Relaxed surfaces of Sr3NbO6 (P21/c)

Miller indices refer to the conventional cell with roughly a = 5.9 Å, b = 6.2 Å, c = 10.3 Å, beta = 124.7°. A slab's termination, or an adsorbate's site, needn't be the most stable one. Unless it was free, the lattice is the bulk crystal's, which may come from another functional.

A (11-3) slab (6 Nb, 36 O and 18 Sr atoms, net moment 2 μB), relaxed in RPBE with the first 22 atoms held:
60
Lattice="8.6538 0 0 0.3588 12.2207 0 0 0 24.4933" pbc="T T F"
O 8.149 1.908 10.705
O 5.414 7.298 10.744
O 8.825 8.355 11.039
O 5.041 4.479 11.162
O 4.415 10.48 11.365
O 2.819 6.294 11.529
Sr 2.485 8.922 12.099
Sr 6.665 9.152 12.085
Sr 0.209 0.027 12.247
Nb 4.536 0.027 12.247
Sr 0.388 6.137 12.247
Nb 4.715 6.137 12.247
O 6.819 11.674 12.238
O 2.611 0.601 12.255
Sr 2.765 3.123 12.408
Sr 6.945 3.353 12.394
O 6.611 5.981 12.964
O 5.015 1.795 13.128
O 4.389 7.796 13.331
O 0.605 3.92 13.455
O 4.016 4.977 13.749
O 1.281 10.367 13.789
O 0.469 1.386 8.224
O 4.615 6.562 8.332
O 8.788 7.478 8.352
O 7.053 3.441 8.46
O 2.213 3.568 8.641
O 7.192 9.803 8.944
Sr 6.934 5.969 9.069
Sr 2.208 6.185 9.113
Sr 4.766 8.95 9.091
O 2.316 9.023 9.122
Nb 8.731 2.935 9.211
Sr 4.695 3.088 9.253
Nb 0.357 9.101 9.334
Sr 7.373 12.204 9.406
Sr 2.317 0.148 9.572
O 2.281 2.772 9.923
O 0.74 11.028 10.099
O 0.165 4.767 10.155
O 4.735 0.813 10.263
O 4.695 11.462 14.23
O 0.612 7.508 14.338
O 0.037 1.247 14.394
O 7.149 9.503 14.57
Sr 7.113 12.126 14.921
Sr 2.058 0.071 15.087
Nb 0.42 3.174 15.16
Sr 4.735 9.187 15.241
Nb 0.699 9.34 15.283
Sr 4.664 3.325 15.403
O 7.114 3.252 15.371
Sr 7.222 6.09 15.381
Sr 2.496 6.306 15.424
O 2.238 2.472 15.549
O 7.217 8.707 15.853
O 2.377 8.834 16.033
O 0.643 4.797 16.141
O 4.815 5.713 16.161
O 8.961 10.889 16.269

A (11-3) slab (6 Nb, 36 O and 18 Sr atoms, net moment 2 μB), relaxed in RPBE with the first 38 atoms held:
60
Lattice="8.6538 0 0 0.3588 12.2207 0 0 0 24.4933" pbc="T T F"
O 0.469 1.386 6.974
O 4.615 6.562 7.082
O 8.788 7.478 7.102
O 7.053 3.441 7.21
O 2.213 3.568 7.391
O 7.192 9.803 7.694
Sr 6.934 5.969 7.819
Sr 4.766 8.95 7.841
Sr 2.208 6.185 7.863
O 2.316 9.023 7.872
Nb 8.731 2.935 7.961
Sr 4.695 3.088 8.003
Nb 0.357 9.101 8.084
Sr 7.373 12.204 8.156
Sr 2.317 0.148 8.322
O 2.281 2.772 8.673
O 0.74 11.028 8.849
O 0.165 4.767 8.905
O 4.735 0.813 9.013
O 8.149 1.908 9.455
O 5.414 7.298 9.494
O 8.825 8.355 9.789
O 5.041 4.479 9.912
O 4.415 10.48 10.115
O 2.819 6.294 10.279
Sr 2.485 8.922 10.849
Sr 6.665 9.152 10.835
Sr 0.209 0.027 10.997
Nb 4.536 0.027 10.997
O 2.611 0.601 11.005
Sr 0.388 6.137 10.997
Nb 4.715 6.137 10.997
O 6.819 11.674 10.988
Sr 6.945 3.353 11.144
Sr 2.765 3.123 11.158
O 6.611 5.981 11.714
O 5.015 1.795 11.878
O 4.389 7.796 12.081
O 0.637 3.939 12.09
O 1.291 10.307 12.447
O 3.942 4.965 12.537
O 4.694 11.46 12.983
O 8.67 1.27 13.122
O 0.604 7.502 13.094
O 7.149 9.507 13.307
Sr 7.101 12.118 13.646
Sr 2.055 0.073 13.793
Nb 0.434 3.199 13.809
O 7.123 3.338 13.986
Sr 4.742 9.186 13.988
Nb 0.709 9.338 13.986
Sr 4.667 3.327 14.128
Sr 7.218 6.085 14.128
O 2.244 2.482 14.198
Sr 2.507 6.309 14.175
O 7.232 8.732 14.602
O 0.656 4.788 14.84
O 2.382 8.852 14.756
O 4.819 5.711 14.92
O 0.338 10.923 14.938

A (11-3) slab with N added as an adsorbate (1 N, 6 Nb, 36 O and 18 Sr atoms, net moment 0.7 μB), relaxed in RPBE with the first 38 atoms held:
61
Lattice="8.6538 0 0 0.3588 12.2207 0 0 0 24.4933" pbc="T T F"
O 0.469 1.386 6.974
O 4.615 6.562 7.082
O 8.788 7.478 7.102
O 7.053 3.441 7.21
O 2.213 3.568 7.391
O 7.192 9.803 7.694
Sr 6.934 5.969 7.819
Sr 4.766 8.95 7.841
Sr 2.208 6.185 7.863
O 2.316 9.023 7.872
Nb 8.731 2.935 7.961
Sr 4.695 3.088 8.003
Nb 0.357 9.101 8.084
Sr 7.373 12.204 8.156
Sr 2.317 0.148 8.322
O 2.281 2.772 8.673
O 0.74 11.028 8.849
O 0.165 4.767 8.905
O 4.735 0.813 9.013
O 8.149 1.908 9.455
O 5.414 7.298 9.494
O 8.825 8.355 9.789
O 5.041 4.479 9.912
O 4.415 10.48 10.115
O 2.819 6.294 10.279
Sr 2.485 8.922 10.849
Sr 6.665 9.152 10.835
Sr 0.209 0.027 10.997
Nb 4.536 0.027 10.997
O 2.611 0.601 11.005
Sr 0.388 6.137 10.997
Nb 4.715 6.137 10.997
O 6.819 11.674 10.988
Sr 6.945 3.353 11.144
Sr 2.765 3.123 11.158
O 6.611 5.981 11.714
O 5.015 1.795 11.878
O 4.389 7.796 12.081
O 0.636 3.931 12.083
O 1.279 10.304 12.449
O 3.971 4.945 12.557
O 4.698 11.476 13.008
O 8.642 1.278 13.145
O 0.609 7.463 13.118
O 7.176 9.509 13.291
Sr 7.104 12.084 13.644
Sr 2.048 0.066 13.793
Nb 0.435 3.199 13.799
Sr 4.66 3.214 14.013
O 7.122 3.409 13.973
Sr 4.752 9.204 13.994
Nb 0.714 9.341 13.994
Sr 7.331 6.113 14.093
Sr 2.523 6.309 14.085
O 2.245 2.469 14.169
O 7.259 8.747 14.592
O 2.394 8.844 14.725
O 0.697 4.804 14.809
O 0.368 10.916 14.953
O 5.01 6.678 15.577
N 4.75 5.456 15.682

A (11-3) slab with N added as an adsorbate (1 N, 6 Nb, 36 O and 18 Sr atoms, net moment 1 μB), relaxed in RPBE with the first 38 atoms held:
61
Lattice="8.6538 0 0 0.3588 12.2207 0 0 0 24.4933" pbc="T T F"
O 0.469 1.386 6.974
O 4.615 6.562 7.082
O 8.788 7.478 7.102
O 7.053 3.441 7.21
O 2.213 3.568 7.391
O 7.192 9.803 7.694
Sr 6.934 5.969 7.819
Sr 4.766 8.95 7.841
Sr 2.208 6.185 7.863
O 2.316 9.023 7.872
Nb 8.731 2.935 7.961
Sr 4.695 3.088 8.003
Nb 0.357 9.101 8.084
Sr 7.373 12.204 8.156
Sr 2.317 0.148 8.322
O 2.281 2.772 8.673
O 0.74 11.028 8.849
O 0.165 4.767 8.905
O 4.735 0.813 9.013
O 8.149 1.908 9.455
O 5.414 7.298 9.494
O 8.825 8.355 9.789
O 5.041 4.479 9.912
O 4.415 10.48 10.115
O 2.819 6.294 10.279
Sr 2.485 8.922 10.849
Sr 6.665 9.152 10.835
Sr 0.209 0.027 10.997
Nb 4.536 0.027 10.997
O 2.611 0.601 11.005
Sr 0.388 6.137 10.997
Nb 4.715 6.137 10.997
O 6.819 11.674 10.988
Sr 6.945 3.353 11.144
Sr 2.765 3.123 11.158
O 6.611 5.981 11.714
O 5.015 1.795 11.878
O 4.389 7.796 12.081
O 0.65 3.906 12.065
O 1.209 10.317 12.351
O 3.99 4.962 12.582
O 4.691 11.466 12.986
O 8.625 1.218 13.206
O 0.503 7.371 13.177
O 7.234 9.37 13.498
Sr 7.108 11.911 13.639
Sr 2.039 0.012 13.823
Nb 0.442 3.142 13.77
O 7.124 3.426 13.851
Nb 0.608 9.344 13.851
Sr 4.676 3.146 13.975
Sr 4.751 9.188 13.967
O 2.27 2.422 14.095
Sr 7.308 5.981 14.107
Sr 2.442 6.309 14.113
O 2.345 8.797 14.563
O 0.696 4.695 14.848
O 0.391 10.831 14.974
O 5.471 7.216 15.689
N 4.656 6.234 15.831
O 5.204 5.095 15.89

A (11-3) slab with C added as an adsorbate (1 C, 6 Nb, 36 O and 18 Sr atoms, net moment 1.8 μB), relaxed in RPBE with the first 38 atoms held:
61
Lattice="8.6538 0 0 0.3588 12.2207 0 0 0 24.4933" pbc="T T F"
O 0.469 1.386 6.974
O 4.615 6.562 7.082
O 8.788 7.478 7.102
O 7.053 3.441 7.21
O 2.213 3.568 7.391
O 7.192 9.803 7.694
Sr 6.934 5.969 7.819
Sr 4.766 8.95 7.841
Sr 2.208 6.185 7.863
O 2.316 9.023 7.872
Nb 8.731 2.935 7.961
Sr 4.695 3.088 8.003
Nb 0.357 9.101 8.084
Sr 7.373 12.204 8.156
Sr 2.317 0.148 8.322
O 2.281 2.772 8.673
O 0.74 11.028 8.849
O 0.165 4.767 8.905
O 4.735 0.813 9.013
O 8.149 1.908 9.455
O 5.414 7.298 9.494
O 8.825 8.355 9.789
O 5.041 4.479 9.912
O 4.415 10.48 10.115
O 2.819 6.294 10.279
Sr 2.485 8.922 10.849
Sr 6.665 9.152 10.835
Sr 0.209 0.027 10.997
Nb 4.536 0.027 10.997
O 2.611 0.601 11.005
Sr 0.388 6.137 10.997
Nb 4.715 6.137 10.997
O 6.819 11.674 10.988
Sr 6.945 3.353 11.144
Sr 2.765 3.123 11.158
O 6.611 5.981 11.714
O 5.015 1.795 11.878
O 4.389 7.796 12.081
O 0.632 3.91 12.067
O 1.225 10.319 12.37
O 3.989 4.956 12.571
O 4.697 11.451 12.996
O 0.565 7.386 13.138
O 8.59 1.249 13.204
O 7.256 9.313 13.574
Sr 7.112 11.906 13.647
Sr 2.032 0.042 13.818
Nb 0.419 3.177 13.784
O 7.099 3.485 13.913
Nb 0.64 9.344 13.875
Sr 4.659 3.17 13.995
Sr 7.326 6.085 14.041
Sr 4.755 9.173 13.983
O 2.241 2.447 14.104
Sr 2.492 6.292 14.116
O 2.355 8.776 14.619
O 0.686 4.752 14.824
O 0.422 10.855 14.969
O 5.411 7.071 15.69
O 4.341 5.072 16.017
C 4.94 6.108 16.346

A (001) slab (8 Nb, 48 O and 24 Sr atoms, net moment 6 μB), relaxed in r2SCAN with the first 42 atoms held:
80
Lattice="6.1617 0 0 0 11.7709 0 0 0 32.2085" pbc="T T F"
O 4.712 3.869 11.902
O 4.712 9.754 11.902
O 1.992 4.464 12.097
O 1.992 10.349 12.097
Nb 3.081 2.857 12.5
Sr 0 5.799 12.5
Nb 3.081 8.742 12.5
Sr 0 11.685 12.5
O 4.17 1.249 12.902
O 4.17 7.135 12.902
O 1.45 1.844 13.097
O 1.45 7.73 13.097
O 3.413 3.504 14.357
O 3.413 9.39 14.357
Sr 2.746 0.006 14.528
Sr 2.746 5.892 14.528
Sr 5.827 2.721 14.673
Sr 5.827 8.607 14.673
O 0.333 5.109 14.845
O 0.333 10.994 14.845
O 4.53 0.883 16.104
O 4.53 6.768 16.104
O 1.089 1.478 16.299
O 1.089 7.364 16.299
Sr 3.081 2.813 16.702
Nb 0 5.756 16.702
Sr 3.081 8.699 16.702
Nb 0 11.642 16.702
O 5.073 4.149 17.104
O 5.073 10.034 17.104
O 1.631 4.744 17.299
O 1.631 10.63 17.299
O 5.829 0.518 18.559
O 5.829 6.404 18.559
Sr 0.335 2.906 18.73
Sr 0.335 8.791 18.73
Sr 3.416 5.621 18.875
Sr 3.416 11.506 18.875
O 2.748 2.123 19.047
O 2.748 8.008 19.047
O 4.712 3.782 20.306
O 4.712 9.668 20.306
O 0.825 7.3 7.663
O 4.44 0.615 7.781
O 0.956 1.647 8.041
Sr 3.146 2.768 8.174
O 4.799 4.865 8.204
Sr 2.84 8.849 8.163
Nb 0.001 0.148 8.566
Nb 0.194 5.833 8.575
O 4.764 10.315 8.697
O 1.378 10.582 8.814
O 1.597 4.671 8.973
O 5.831 6.56 10.203
O 5.814 0.681 10.292
O 2.83 2.264 10.549
Sr 0.467 2.954 10.55
O 2.741 8.129 10.5
Sr 0.314 8.931 10.481
Sr 3.355 11.593 10.498
Sr 3.392 5.725 10.576
O 1.967 10.253 20.643
O 1.937 4.358 20.677
Sr 0.036 5.795 20.739
Sr 6.158 11.62 20.793
Nb 3.036 2.72 20.9
Nb 3.075 8.606 20.882
O 4.232 7.02 21.281
O 4.24 1.162 21.395
O 1.475 1.666 21.536
O 1.503 7.55 21.568
Sr 5.773 2.859 22.513
Sr 2.872 5.678 22.712
Sr 5.796 8.636 22.705
Sr 2.767 11.513 22.687
O 3.471 3.386 22.766
O 3.491 9.244 22.762
O 0.415 10.906 23.25
O 0.301 5.211 23.425
O 5.495 6.108 23.667

A (12-1) slab (8 Nb, 48 O and 24 Sr atoms, net moment 3.9 μB), relaxed in r2SCAN with the first 31 atoms held:
80
Lattice="8.4047 0 0 0.1207 13.2855 0 0 0 26.1001" pbc="T T F"
O 3.904 8.502 11.037
O 0.449 2.093 11.159
Sr 6.437 3.73 11.165
O 0.698 8.04 11.202
O 2.473 10.864 11.419
O 3.655 2.222 11.633
Sr 2.205 0.005 11.936
O 1.941 5.647 12.166
Nb 0.09 6.392 12.18
Sr 4.293 6.392 12.18
O 6.645 7.137 12.195
Sr 6.381 12.779 12.425
O 4.931 10.562 12.727
O 6.113 1.92 12.941
O 7.887 4.744 13.159
Sr 2.148 9.054 13.196
O 8.136 10.691 13.201
O 4.682 4.282 13.324
Sr 0.06 2.356 13.545
Nb 4.263 2.356 13.545
O 3.844 0.431 13.766
O 0.51 7.307 13.889
Sr 6.498 8.944 13.894
O 0.759 13.254 13.931
O 2.413 2.793 14.149
O 3.715 7.435 14.363
Sr 2.265 5.219 14.665
O 2.001 10.861 14.895
Nb 0.151 11.606 14.91
Sr 4.353 11.606 14.91
O 6.705 12.351 14.924
O 4.258 3.389 7.811
O 5.909 6.023 7.858
Sr 8.419 5.252 8.026
O 8.347 13.174 7.969
O 2.615 5.951 8.135
O 8.347 8.434 8.215
Nb 4.32 5.12 8.296
O 0.375 9.688 8.359
O 0.508 3.034 8.532
Sr 1.938 11.873 8.662
Sr 6.391 11.937 8.748
O 3.667 10.232 8.936
Sr 2.321 8.15 9.307
O 2.023 0.748 9.417
Nb 0.108 1.417 9.384
Sr 4.261 1.489 9.452
O 6.62 1.589 9.612
Sr 6.397 7.667 9.848
O 4.508 5.016 10.148
O 8.32 12.541 10.138
O 6.21 10.043 10.185
O 8.069 5.537 10.342
O 4.713 12.406 10.446
Sr 2.033 3.843 10.687
Nb 4.313 10.43 10.84
Sr 8.465 10.299 10.997
Sr 6.235 4.94 14.985
O 4.863 2.486 15.616
O 6.184 7.32 15.715
Sr 2.121 0.904 15.781
O 8.412 2.211 15.97
O 8.052 9.865 16.019
O 4.459 9.581 16.136
Sr 0.156 7.478 16.266
Nb 4.17 7.552 16.259
O 0.202 5.043 16.389
O 4.05 5.59 16.399
Sr 6.508 0.838 16.468
O 0.559 12.43 16.653
O 2.461 7.937 17.044
Sr 2.129 10.367 17.129
Nb 0.189 3.44 17.326
O 3.738 12.503 17.296
Sr 6.241 10.004 17.506
Sr 4.3 3.639 17.638
O 5.058 12.34 17.618
O 5.523 7.718 17.82
O 1.892 3.015 17.959
O 6.946 3.143 18.145

A (11-2) slab (6 Nb, 36 O and 18 Sr atoms, net moment 4 μB), relaxed in r2SCAN with the first 22 atoms held:
60
Lattice="8.5208 0 0 -4.1246 9.4487 0 0 0 26.5635" pbc="T T F"
O 3.938 1.233 11.293
O -2.197 5.151 11.485
Sr 0.166 5.697 11.666
Nb 4.426 5.697 11.666
O 2.528 6.242 11.847
O 0.518 0.712 12.04
O 0.883 3.488 12.498
Sr 2.7 8.549 12.779
O 6.837 2.296 12.935
Sr -1.718 8.753 12.859
O 4.907 7.078 13.046
O 4.219 4.364 13.136
Nb 0.195 1.945 13.559
Sr 4.456 1.945 13.559
O 0.568 8.974 13.982
O -0.12 6.261 14.072
O 2.074 1.594 14.183
Sr 6.505 4.586 14.259
Sr 2.087 4.79 14.34
O 8.028 0.403 14.62
O -0.128 3.178 15.078
O 2.259 7.096 15.271
O 1.67 3.826 7.296
O -1.694 4.423 7.577
Sr 4.234 3.689 7.808
Nb 0.029 3.917 8.16
O 0.497 8.125 8.381
O 4.771 1.656 8.712
Sr -1.668 6.843 9.045
O -0.156 2.459 9.291
O 0.363 5.29 9.339
Sr 2.296 6.791 9.355
O -1.738 9.373 9.421
Nb 4.441 0.044 9.668
Sr 0.03 0.055 9.848
O 3.917 4.37 10.121
O 4.599 7.063 10.068
O 2.094 9.128 10.403
Sr 2.168 2.612 10.706
Sr 6.072 2.805 10.689
O -0.542 7.931 10.889
Nb 0.363 7.661 15.335
Sr 4.647 7.681 15.261
O -1.54 8.112 15.774
O 4.874 2.675 15.856
O 5.231 5.507 16.337
Sr 2.917 1.05 16.448
Sr 6.698 1.111 16.478
O 2.652 4.306 16.794
O 0.86 8.869 16.88
O 0.182 6.082 17.114
Sr 0.309 3.743 17.332
Nb 4.718 3.846 17.375
O 0.524 0.602 17.589
Sr 2.396 6.715 17.664
O 4.467 8.779 17.693
Sr -1.87 6.865 17.843
O 6.404 3.3 17.997
O 3.36 2.801 18.262
O 4.576 5.637 18.488

A (110) slab (6 Nb, 36 O and 18 Sr atoms, net moment 4 μB), relaxed in r2SCAN with the first 20 atoms held:
60
Lattice="8.5208 0 0 4.0056 9.3925 0 0 0 26.2955" pbc="T T F"
O 9.344 7.36 11.508
Sr 2.7 2.637 11.946
Sr 6.803 2.694 12.158
O 6.264 9.161 12.25
O 4.16 7.365 12.592
O 4.914 4.186 12.808
O 8.334 5.097 12.786
Nb 4.366 9.338 12.797
Sr 8.627 9.338 12.797
O 9.089 1.919 13.001
O 6.984 0.123 13.344
Sr 6.445 6.59 13.436
Sr 10.549 6.646 13.648
O 3.904 1.924 14.085
O 2.713 4.403 14.614
Nb 4.592 3.692 14.701
Sr 8.852 3.692 14.701
O 8.342 7.733 14.675
O 4.847 9.043 14.727
O 6.47 2.981 14.787
O 6.278 2.12 8.335
O 4.238 8.416 8.403
Sr 6.675 4.662 8.604
O 4.396 0.03 8.748
Sr 2.136 4.341 8.7
O 4.252 7.102 8.766
O 9.056 6.099 8.99
Sr 8.556 1.577 9.074
O 4.434 3.936 9.071
Nb 4.56 1.868 9.159
O 2.521 1.97 9.176
Sr 10.356 8.177 9.502
Sr 6.392 8.496 9.917
O 8.236 3.72 10.107
O 6.771 6.112 10.641
O 8.291 0.17 10.821
O 4.885 1.67 10.97
O 10.59 4.889 11.011
Sr 4.362 5.626 11.019
Nb 8.715 5.592 10.956
O 5.272 5.437 15.373
Sr 7.013 0.717 15.67
Sr 2.71 0.841 15.772
O 10.749 7.579 15.949
O 8.839 5.465 16.467
O 9.285 2.299 16.575
O 4.279 3.018 16.618
Nb 8.675 7.56 16.552
Sr 4.544 7.392 16.69
O 4.825 0.02 17.048
O 6.945 7.293 17.194
Sr 2.406 4.434 17.327
Sr 6.633 4.658 17.25
O 10.041 6.759 17.87
O 4.278 9.378 18.084
Nb 8.939 1.774 18.33
O 4.548 4.569 18.493
O 7.235 2.533 18.633
Sr 4.686 2.019 18.696
O 2.039 2.365 19.039

A (010) slab (4 Nb, 24 O and 12 Sr atoms), relaxed in r2SCAN with the first 16 atoms held:
40
Lattice="5.8854 0 0 -0.0861 8.4043 0 0 0 27.905" pbc="T T F"
O 3.59 1.857 12.079
Sr 5.707 6.376 12.077
Nb 2.943 0 12.412
Sr 2.9 4.202 12.412
Sr 0.092 2.029 12.747
O 2.209 6.547 12.745
O 4.464 8.002 13.501
O 4.83 4.8 13.862
O 1.931 0.598 14.043
O 1.564 3.8 14.404
O 5.195 2.345 15.16
Sr 2.992 6.231 15.158
Sr 0 0 15.493
Nb -0.043 4.202 15.493
Sr 2.807 2.174 15.828
O 0.605 6.059 15.826
O 1.727 3.945 8.423
O 5.556 5.937 8.419
O 5.244 2.339 8.816
Sr 3.024 5.977 9.169
Sr 5.811 0.064 9.365
Nb 0.11 3.972 9.378
O 0.544 6.157 9.609
Sr 2.971 2.22 9.827
O 4.268 4.441 10.348
O 3.838 7.853 10.573
O 0.987 3.591 10.991
O 1.342 0.42 11.181
O 4.241 4.622 16.724
O 3.887 7.793 16.914
O 0.938 3.651 17.332
O 1.368 0.239 17.557
Sr -0.015 6.422 18.078
O 3.53 1.955 18.296
Sr 2.825 4.266 18.54
Nb 3.01 8.174 18.527
Sr 0.124 1.775 18.736
O 2.258 6.541 19.089
O 2.656 1.735 19.486
O 4.626 8.148 19.482

A (11-2) slab (6 Nb, 36 O and 18 Sr atoms, net moment 4 μB), relaxed in r2SCAN with the first 23 atoms held:
60
Lattice="8.5208 0 0 -4.1246 9.4487 0 0 0 26.4762" pbc="T T F"
O 4.948 1.543 11.205
Sr -1.756 6.604 11.485
O 2.382 0.351 11.642
Sr 2.347 6.808 11.566
O -0.237 2.419 11.843
O 0.451 5.133 11.753
Sr 0 0 12.266
Nb 4.26 0 12.266
O 4.633 7.029 12.689
O 3.945 4.316 12.779
O 2.014 9.098 12.89
Sr 2.049 2.641 12.966
Sr 6.152 2.845 13.047
O -0.552 7.906 13.327
O 3.938 1.233 13.785
O -2.197 5.151 13.978
Sr 0.166 5.697 14.159
Nb 4.426 5.697 14.159
O 2.528 6.242 14.34
O 0.518 0.712 14.533
O 0.883 3.488 14.991
Sr 2.7 8.549 15.271
Sr -1.718 8.753 15.351
O 2.863 7.154 7.348
Sr -1.888 4.461 7.994
Sr 2.389 4.559 8.014
O 3.874 0.485 8.073
O 4.586 3.228 8.14
O -2.497 7.071 8.119
Sr 0.072 7.602 8.354
Nb 4.223 7.379 8.568
O 0.268 5.273 8.751
O -0.475 2.578 8.894
Sr 6.012 1.108 9.162
Sr 1.859 1.032 9.377
O 4.044 8.927 9.591
O 3.755 5.985 9.676
O 1.92 3.325 10.116
O -1.888 4.395 10.441
Sr 4.286 3.735 10.535
Nb -0.006 3.75 10.461
O 0.446 8.195 10.63
O 6.781 2.192 15.448
O 4.228 4.262 15.528
O 4.923 7.002 15.784
Nb 0.043 1.811 16.031
Sr 4.472 1.952 16.077
O 2.1 1.839 16.467
O -0.1 6.25 16.476
Sr 6.445 4.715 16.559
O 0.535 9.009 16.593
Sr 2.233 4.683 16.834
O 8.278 0.349 17.171
O 0.036 3.488 17.189
Nb 0.312 7.54 17.716
O 4.521 3.811 18.138
O 2.046 7.025 18.232
Sr 4.643 7.617 18.168
O 4.702 5.103 18.402
O -1.308 7.71 18.588

A (10-1) slab (4 Nb, 24 O and 12 Sr atoms, net moment 4 μB), relaxed in r2SCAN with the first 16 atoms held:
40
Lattice="6.1617 0 0 0 8.4047 0 0 0 26.9063" pbc="T T F"
O 3.413 1.941 11.315
Sr 0.335 6.32 11.869
Nb 3.081 0.09 11.982
Sr 3.081 4.293 11.982
Sr 5.827 2.265 12.095
O 2.748 6.645 12.649
O 1.45 0.698 12.988
O 1.089 3.904 13.321
O 4.17 0.51 13.585
O 4.53 3.715 13.919
O 5.829 6.173 14.258
Sr 2.746 2.148 14.811
Sr 0 0.121 14.924
Nb 0 4.323 14.924
Sr 3.416 6.498 15.038
O 0.333 2.473 15.591
O 3.501 0.206 8.079
O 4.214 4.322 8.312
O 0.327 6.039 8.448
O 0.253 2.492 8.846
Sr 5.934 0.025 8.898
Sr 2.742 2.412 9.036
Sr 2.85 6.36 8.989
Nb 5.909 4.326 9.126
O 1.666 4.523 10.057
O 1.73 8.157 10.432
O 4.551 7.792 10.807
O 5.232 4.461 10.862
O 2.151 8.357 16.044
O 1.47 5.026 16.099
O 4.811 4.662 16.474
O 4.747 8.295 16.849
Nb 2.828 0.087 17.781
Sr 5.823 2.001 17.87
Sr 5.931 6.458 17.917
Sr 2.853 4.389 18.008
O 3.334 1.922 18.06
O 3.408 6.779 18.459
O 1.133 0.091 18.595
O 0.421 4.207 18.827

A (111) slab (8 Nb, 48 O and 24 Sr atoms, net moment 4 μB), relaxed in r2SCAN with the first 34 atoms held:
80
Lattice="8.5208 0 0 -0.4501 11.9175 0 0 0 27.8727" pbc="T T F"
O 8.225 7.019 11.611
O 1.808 8.831 11.861
Sr 1.99 6.016 12.163
O 2.014 2.164 12.29
Nb 0.136 2.865 12.436
Sr 4.396 2.865 12.436
Sr 6.093 6.001 12.382
Nb -0.089 8.824 12.436
Sr 4.171 8.824 12.436
Sr 2.249 11.646 12.49
O 6.778 3.566 12.581
Sr 6.353 11.632 12.708
O 6.534 8.817 13.01
O 0.118 10.628 13.26
O 0.824 4.344 13.584
O 3.886 6.703 13.703
O 4.914 0.921 13.801
O 8.334 1.792 14.071
O 0.391 7.927 14.17
O 3.454 10.286 14.289
O 4.16 4.002 14.613
O 6.264 5.813 14.862
Sr 6.445 2.998 15.164
O 6.02 11.064 15.292
Sr 2.028 2.984 15.383
Sr 0.106 5.806 15.437
Nb 4.366 5.806 15.437
Sr -0.119 11.765 15.437
Nb 4.141 11.765 15.437
Sr 6.705 8.629 15.491
O 2.713 0.549 15.582
Sr 2.287 8.614 15.71
O 2.469 5.799 16.012
O 4.573 7.611 16.261
O 3.618 4.434 8.238
O 5.832 6.618 8.408
O 3.928 10.215 8.432
O 6.366 0.331 8.767
O 2.55 0.417 8.79
O 2.306 6.55 9.322
Sr 5.822 8.921 9.303
Nb 4.237 5.702 9.375
Nb 4.222 11.793 9.438
Sr -0.219 5.963 9.521
Sr 2.052 9.02 9.537
Sr -0.336 11.752 9.559
Sr 2.448 2.86 9.781
Sr 6.609 2.738 9.866
O 6.095 5.146 9.956
O 2.055 11.545 10.045
O 4.502 1.653 10.291
O 4.092 7.556 10.343
O 8.004 9.543 10.344
O 0.361 3.889 10.582
O 3.766 4.746 10.974
O 4.684 10.809 10.991
O 7.981 1.331 11.235
O 5.267 1.382 16.638
O 8.114 3.821 16.881
O 0.511 9.884 16.899
O 3.916 10.741 17.291
O 4.794 5.087 17.529
O 0.185 7.074 17.53
O 0.225 1.059 17.582
O 2.223 3.085 17.828
O 6.703 9.484 17.917
Sr 6.189 11.892 18.007
Sr 1.829 11.77 18.092
Sr 4.613 2.878 18.314
Sr 2.225 5.611 18.335
Nb 0.055 2.837 18.435
Sr 4.497 8.667 18.351
Nb 0.041 8.928 18.498
Sr 6.976 5.709 18.57
O 1.971 8.08 18.551
O 2.177 2.295 19.083
O 6.883 2.382 19.106
O 0.35 4.415 19.441
O 6.966 8.012 19.464
O 0.66 10.196 19.635
